Relaxed crystal structures

VSe2O6 (P4cc), relaxed in r2SCAN+U+rVV10:
{"group": "P4cc", "cell": {"a": 11.197, "c": 7.693}, "sites": [["V", "2a", 0, 0, 0], ["V", "2b", 0.5, 0.5, 0.2524], ["V", "4c", 0, 0.5, 0.07], ["Se", "8d", 0.1017, 0.2407, 0.1728], ["Se", "8d", 0.2834, 0.3681, 0.5701], ["O", "2a", 0, 0, 0.287], ["O", "2b", 0.5, 0.5, 0.4661], ["O", "4c", 0, 0.5, 0.2799], ["O", "8d", 0.0946, 0.3514, 0.0268], ["O", "8d", 0.1211, 0.1246, 0.5406], ["O", "8d", 0.1445, 0.403, 0.5194], ["O", "8d", 0.2543, 0.2547, 0.7386], ["O", "8d", 0.3261, 0.4762, 0.7125]]}

V2O5 (Pmmn), relaxed in r2SCAN+U+rVV10:
{"group": "Pmmn", "origin": 2, "cell": {"a": 11.548, "b": 3.543, "c": 4.226}, "sites": [["V", "4f", 0.1016, 0.25, 0.8879], ["O", "4f", 0.103, 0.25, 0.5148], ["O", "4f", 0.9314, 0.25, 0.0041], ["O", "2a", 0.25, 0.25, -0.0061]]}

V2O5 (Pnma), relaxed in r2SCAN+U+rVV10:
{"group": "Pnma", "cell": {"a": 9.896, "b": 3.563, "c": 9.848}, "sites": [["V", "4c", 0.3743, 0.25, 0.5163], ["V", "4c", 0.0699, 0.25, 0.6063], ["O", "4c", 0.5711, 0.25, 0.463], ["O", "4c", 0.2888, 0.25, 0.3818], ["O", "4c", 0.244, 0.25, 0.643], ["O", "4c", 0.9952, 0.25, 0.7478], ["O", "4c", 0.936, 0.25, 0.456]]}

V2O5 (C2/m), relaxed in r2SCAN+U+rVV10:
{"group": "C2/m", "cell": {"a": 11.607, "b": 3.597, "c": 8.858, "beta": 109.28}, "sites": [["V", "4i", 0.273, 0, 0.1897], ["V", "4i", 0.9814, 0, 0.185], ["O", "4i", 0.1083, 0, 0.1101], ["O", "4i", 0.4324, 0, 0.1493], ["O", "4i", 0.7955, 0, 0.1402], ["O", "4i", 0.3044, 0, 0.3747], ["O", "4i", 0.0437, 0, 0.37]]}

V2O5 (P21/m), relaxed in r2SCAN+U+rVV10:
{"group": "P2_1/m", "cell": {"a": 7.033, "b": 3.542, "c": 6.262, "beta": 89.53}, "sites": [["V", "2e", 0.0996, 0.25, 0.1953], ["V", "2e", 0.282, 0.25, 0.7415], ["O", "2e", 0.9678, 0.25, 0.8541], ["O", "2e", 0.8042, 0.25, 0.2607], ["O", "2e", 0.3017, 0.25, 0.0368], ["O", "2e", 0.1756, 0.25, 0.4399], ["O", "2e", 0.4967, 0.25, 0.6764]]}

V2O5 (P21/m), relaxed in r2SCAN+U+rVV10:
{"group": "P2_1/m", "cell": {"a": 11.05, "b": 3.587, "c": 6.016, "beta": 125.48}, "sites": [["V", "2e", 0.0528, 0.25, 0.8679], ["V", "2e", 0.3617, 0.25, 0.8445], ["O", "2e", 0.9301, 0.25, 0.5533], ["O", "2e", 0.2872, 0.25, 0.5285], ["O", "2e", 0.9372, 0.25, 0.0245], ["O", "2e", 0.5798, 0.25, 0.0465], ["O", "2e", 0.229, 0.25, -0.0804]]}

V2O5 (P21/m), no spin, relaxed in r2SCAN+U+rVV10:
{"group": "P2_1/m", "cell": {"a": 11.369, "b": 3.563, "c": 9.615, "beta": 112.3}, "sites": [["V", "2e", 0.1604, 0.25, 0.1783], ["V", "2e", 0.4555, 0.25, 0.1777], ["V", "2e", 0.9961, 0.75, 0.2923], ["V", "2e", 0.6932, 0.75, 0.3075], ["O", "2e", 0.1116, 0.25, 0.0012], ["O", "2e", 0.3935, 0.25, 0.0006], ["O", "2e", 0.0099, 0.25, 0.2361], ["O", "2e", 0.6439, 0.25, 0.2509], ["O", "2e", 0.3296, 0.25, 0.243], ["O", "2e", 0.0701, 0.75, 0.4662], ["O", "2e", 0.7342, 0.75, 0.4831], ["O", "2e", 0.1467, 0.75, 0.2281], ["O", "2e", 0.5018, 0.75, 0.2326], ["O", "2e", 0.8324, 0.75, 0.2669]]}

V2O5 (C2/m), relaxed in r2SCAN+U+rVV10:
{"group": "C2/m", "cell": {"a": 11.62, "b": 3.595, "c": 9.708, "beta": 120.4}, "sites": [["V", "4i", 0.3046, 0, 0.1871], ["V", "4i", 0.0138, 0, 0.186], ["O", "4i", 0.1269, 0, 0.1103], ["O", "4i", 0.4586, 0, 0.1496], ["O", "4i", 0.8191, 0, 0.1378], ["O", "4i", 0.3678, 0, 0.3717], ["O", "4i", 0.1072, 0, 0.3711]]}

V2O5 (Pnma), relaxed in r2SCAN+U+rVV10:
{"group": "Pnma", "cell": {"a": 15.407, "b": 3.537, "c": 6.244}, "sites": [["V", "4c", 0.0455, 0.25, 0.1956], ["V", "4c", 0.1298, 0.25, 0.7425], ["O", "4c", 0.9855, 0.25, 0.8533], ["O", "4c", 0.9099, 0.25, 0.2596], ["O", "4c", 0.1371, 0.25, 0.0395], ["O", "4c", 0.082, 0.25, 0.4409], ["O", "4c", 0.2282, 0.25, 0.6824]]}

V2O5 (P21/m), no spin, relaxed in r2SCAN+U+rVV10:
{"group": "P2_1/m", "cell": {"a": 15.485, "b": 3.537, "c": 6.242, "beta": 94.49}, "sites": [["V", "2e", 0.045, 0.25, 0.2048], ["V", "2e", 0.1302, 0.25, 0.7677], ["V", "2e", 0.5459, 0.25, 0.3145], ["V", "2e", 0.6288, 0.25, 0.7829], ["O", "2e", 0.9858, 0.25, 0.85], ["O", "2e", 0.9094, 0.25, 0.2417], ["O", "2e", 0.1364, 0.25, 0.0668], ["O", "2e", 0.0816, 0.25, 0.4574], ["O", "2e", 0.2283, 0.25, 0.7262], ["O", "2e", 0.4853, 0.25, 0.6426], ["O", "2e", 0.4106, 0.25, 0.2232], ["O", "2e", 0.6379, 0.25, 0.4872], ["O", "2e", 0.581, 0.25, 0.0752], ["O", "2e", 0.7263, 0.25, 0.8665]]}

V3O7 (P21/m), relaxed in r2SCAN+U+rVV10:
{"group": "P2_1/m", "cell": {"a": 9.061, "b": 3.609, "c": 8.962, "beta": 111.18}, "sites": [["V", "2e", 0.2566, 0.25, 0.4652], ["V", "2e", 0.149, 0.25, 0.0933], ["V", "2e", 0.036, 0.25, 0.7302], ["O", "2e", 0.0047, 0.25, 0.2453], ["O", "2e", 0.9176, 0.25, 0.9119], ["O", "2e", 0.8123, 0.25, 0.5789], ["O", "2e", 0.4281, 0.25, 0.592], ["O", "2e", 0.3013, 0.25, 0.2659], ["O", "2e", 0.2107, 0.25, 0.9385], ["O", "2e", 0.1361, 0.25, 0.6105]]}

V2O5 (P21/m), relaxed in r2SCAN+U+rVV10:
{"group": "P2_1/m", "cell": {"a": 15.483, "b": 3.537, "c": 6.242, "beta": 94.48}, "sites": [["V", "2e", 0.045, 0.25, 0.2048], ["V", "2e", 0.1302, 0.25, 0.7677], ["V", "2e", 0.5459, 0.25, 0.3145], ["V", "2e", 0.6288, 0.25, 0.7829], ["O", "2e", 0.9858, 0.25, 0.85], ["O", "2e", 0.9094, 0.25, 0.2417], ["O", "2e", 0.1364, 0.25, 0.0668], ["O", "2e", 0.0816, 0.25, 0.4574], ["O", "2e", 0.2284, 0.25, 0.7262], ["O", "2e", 0.4853, 0.25, 0.6426], ["O", "2e", 0.4106, 0.25, 0.2232], ["O", "2e", 0.6379, 0.25, 0.4872], ["O", "2e", 0.581, 0.25, 0.0752], ["O", "2e", 0.7263, 0.25, 0.8665]]}

V2O5 (P21/m), relaxed in r2SCAN+U+rVV10:
{"group": "P2_1/m", "cell": {"a": 9.047, "b": 3.536, "c": 12.706, "beta": 114.18}, "sites": [["V", "2e", 0.306, 0.25, 0.3457], ["V", "2e", 0.1651, 0.25, 0.0623], ["V", "2e", 0.0007, 0.25, 0.7994], ["V", "2e", 0.1702, 0.25, 0.5696], ["O", "2e", 0.0488, 0.25, 0.183], ["O", "2e", 0.9035, 0.25, 0.9425], ["O", "2e", 0.7601, 0.25, 0.7056], ["O", "2e", 0.4942, 0.25, 0.4131], ["O", "2e", 0.3365, 0.25, 0.171], ["O", "2e", 0.1883, 0.25, 0.932], ["O", "2e", 0.0627, 0.25, 0.6993], ["O", "2e", 0.3376, 0.25, 0.6765], ["O", "2e", 0.8968, 0.25, 0.4462], ["O", "2e", 0.2241, 0.25, 0.4464]]}

V2O5 (P4/nmm), relaxed in r2SCAN+U+rVV10:
{"group": "P4/nmm", "origin": 2, "cell": {"a": 6.401, "c": 4.287}, "sites": [["V", "2a", 0.75, 0.25, 0], ["V", "2c", 0.25, 0.25, 0.3249], ["O", "2c", 0.25, 0.25, 0.695], ["O", "8i", 0.25, 0.5341, 0.2316]]}
